Relaxed crystal structures

PrMg2P2 (P-3m1), relaxed in r2SCAN:
{"group": "P-3m1", "cell": {"a": 4.233, "c": 7.023}, "sites": [["Pr", "1a", 0, 0, 0], ["Mg", "2d", "1/3", "2/3", 0.3653], ["P", "2d", "1/3", "2/3", 0.7396]]}

Li2TiP2 (P-3m1), relaxed in r2SCAN:
{"group": "P-3m1", "cell": {"a": 3.715, "c": 6.473}, "sites": [["Ti", "1a", 0, 0, 0], ["Li", "2d", "1/3", "2/3", 0.3744], ["P", "2d", "1/3", "2/3", 0.7865]]}

Li2RhP2 (P4/mbm), relaxed in r2SCAN:
{"group": "P4/mbm", "cell": {"a": 5.897, "c": 4.075}, "sites": [["Li", "4g", 0.1779, 0.6779, 0], ["Rh", "2b", 0, 0, 0.5], ["P", "4h", 0.3697, 0.8697, 0.5]]}

Li2OsP2 (P4/mbm), relaxed in r2SCAN:
{"group": "P4/mbm", "cell": {"a": 5.934, "c": 3.985}, "sites": [["Li", "4g", 0.1808, 0.6808, 0], ["Os", "2b", 0, 0, 0.5], ["P", "4h", 0.3681, 0.8681, 0.5]]}

Li2OsP2 (P4/mbm), relaxed in PBEsol:
{"group": "P4/mbm", "cell": {"a": 5.923, "c": 3.887}, "sites": [["Li", "4g", 0.1783, 0.6783, 0], ["Os", "2b", 0, 0, 0.5], ["P", "4h", 0.368, 0.868, 0.5]]}

Li2PtP2 (P4/mbm), relaxed in r2SCAN:
{"group": "P4/mbm", "cell": {"a": 5.978, "c": 4.181}, "sites": [["Li", "4g", 0.1773, 0.6773, 0], ["Pt", "2b", 0, 0, 0.5], ["P", "4h", 0.3699, 0.8699, 0.5]]}

Li2CuP2 (P4/mbm), relaxed in r2SCAN:
{"group": "P4/mbm", "cell": {"a": 5.986, "c": 4.012}, "sites": [["Li", "4g", 0.1731, 0.6731, 0], ["Cu", "2b", 0, 0, 0.5], ["P", "4h", 0.371, 0.871, 0.5]]}

Li2RhP2 (Cmce), relaxed in r2SCAN:
{"group": "Cmce", "cell": {"a": 8.507, "b": 5.909, "c": 5.866}, "sites": [["Rh", "4a", 0, 0, 0], ["P", "8f", 0, 0.1308, 0.3697], ["Li", "8e", 0.25, 0.3537, 0.25]]}

Li2RhP2 (Cmc21), relaxed in r2SCAN:
{"group": "Cmc2_1", "cell": {"a": 8.517, "b": 5.903, "c": 5.866}, "sites": [["Rh", "4a", 0, 0.7476, 0], ["P", "4a", 0, 0.8837, 0.3687], ["P", "4a", 0, 0.6219, 0.6298], ["Li", "8b", 0.2615, 0.0999, 0.2856]]}

Li2PtP2 (P21/c), relaxed in r2SCAN:
{"group": "P2_1/c", "cell": {"a": 4.346, "b": 5.885, "c": 5.892, "beta": 94.12}, "sites": [["Pt", "2a", 0, 0, 0], ["P", "4e", 0.082, 0.1263, 0.3787], ["Li", "4e", 0.4465, 0.7847, 0.3391]]}
